Relaxed structures: WSe2 on BiClTe

In the stack, the two sheets are strained by up to about 3% to share a cell.

The stack (Bi4Cl4Se14Te4W7), relaxed in r2SCAN+rVV10:
33
Lattice="8.6202 0 0 -4.3101 7.4653 0 0 0 24.3766" pbc="T T F"
Cl 0.002 2.484 7.03
Cl 4.312 2.488 7.029
Cl -2.16 6.219 7.031
Cl 2.156 6.227 7.03
Bi 4.313 0 8.621
Bi 8.619 0 8.621
Bi 2.155 3.732 8.617
Bi 6.464 3.732 8.622
Te 6.457 1.242 10.366
Te 2.156 1.255 10.356
Te 0.003 4.977 10.367
Te 4.314 4.968 10.36
Se 2.157 0.518 14.038
Se -0.914 1.594 14.027
Se 4.62 2.659 14.016
Se 1.544 3.724 14.019
Se -1.543 4.789 14.023
Se 4.003 5.866 14.033
Se 0.925 6.925 14.019
W 0.309 0.172 15.718
W 5.852 1.238 15.705
W 2.775 2.303 15.708
W -0.305 3.371 15.708
W 5.234 4.435 15.709
W 2.156 5.503 15.709
W -0.92 6.564 15.712
Se 2.16 0.526 17.396
Se 7.696 1.595 17.396
Se 4.62 2.657 17.392
Se 1.542 3.725 17.392
Se -1.538 4.79 17.395
Se 4.003 5.856 17.397
Se 0.927 6.926 17.392
